Relaxed point defects in La6Ir3Pt (R3)

Each is one defect in a periodic cell, named by the atoms that it adds and removes. Nearby atoms may have rearranged, and its site needn't be the most stable one. Unless it was free, the lattice is the bulk crystal's, which may come from another functional.

One Ir vacancy (Ir26La54Pt9, net moment 3.1 μB), relaxed in r2SCAN:
89
Lattice="4.4876 2.5909 11.6405 8.9753 20.7276 23.2809 -13.4629 -7.7728 0" pbc="T T T"
Pt -7.108 -2.198 4.147
Pt -2.782 -0.432 4.161
Pt 0.972 2.69 4.188
La -10.192 -3.161 4.529
La -7.698 -1.941 7.171
La -2.316 -0.121 7.219
La 1.064 2.072 7.249
Ir 2.601 4.82 7.403
Ir -5.439 -0.17 7.461
Ir -1.648 3.137 7.475
La -8.977 -5.16 8.137
La -4.515 2.577 8.157
La -4.522 -2.606 9.339
La -0.032 5.187 9.327
Ir -3.545 0.117 9.99
Ir -2.872 4.646 9.973
Ir -7.41 -3.108 10.073
Ir 1.88 3.035 10.081
La 3.38 5.746 10.139
La -6.698 0.073 10.4
La -1.293 1.953 10.373
La -4.53 2.571 11.565
La 4.46 2.621 11.578
La 0.998 7.341 12.802
La -6.695 -2.713 12.941
La -3.388 -0.519 12.866
La 1.145 3.123 12.902
La -7.734 3.227 12.865
La -2.344 5.072 12.85
Ir -6.145 0.477 13.321
Ir -1.771 2.21 13.308
Ir -5.47 5.058 13.307
Ir 2.681 9.985 13.31
La 4.498 7.757 13.978
La -4.462 2.599 14.934
Pt 1.896 8.116 15.737
Pt -7.32 2.047 15.755
Pt -3.502 5.293 15.801
La -1.101 3.099 16.2
La -6.612 5.248 16.167
La -1.215 7.176 16.174
La 3.369 10.876 16.183
La 2.371 5.249 16.341
La -4.456 7.738 17.568
La 4.487 7.801 17.558
La -3.424 4.622 18.846
La 1.239 8.412 18.835
La 6.659 10.294 18.771
La 1.054 12.403 18.84
La -2.319 10.248 18.851
Ir -1.899 7.372 19.091
Ir 3.512 10.222 19.066
Ir 7.349 13.495 19.073
La 4.487 12.965 19.754
La -4.484 7.765 20.96
Ir -2.606 5.556 21.626
Ir -3.557 10.534 21.638
Ir 5.409 10.527 21.561
Ir 1.898 13.375 21.596
Ir 6.141 15.026 21.617
La -1.076 8.292 22.014
La 2.316 10.504 21.997
La -1.288 12.332 22.011
La 7.701 12.315 21.997
La 3.403 16.09 21.98
La 6.825 18.259 22.017
La 4.463 13.025 23.169
La -3.432 9.885 24.518
La 1.277 13.565 24.522
La 6.656 15.421 24.507
Ir 2.863 10.871 24.938
Ir 3.506 15.406 24.949
Ir -1.872 12.618 24.964
Ir 7.332 18.732 24.984
La -0.01 10.369 25.625
La 4.499 18.079 25.644
La 4.507 12.942 26.569
La 9.019 20.704 26.662
Pt -2.625 10.754 27.46
Pt 1.678 12.424 27.455
Pt 5.455 15.652 27.454
La 7.745 17.543 27.85
La -1.094 13.446 27.879
La 2.362 15.602 27.852
La 4.509 18.125 29.22
La 10.244 18.795 30.49
Ir -0.948 12.813 30.749
Ir 2.843 16.089 30.75
Ir 7.066 17.735 30.733
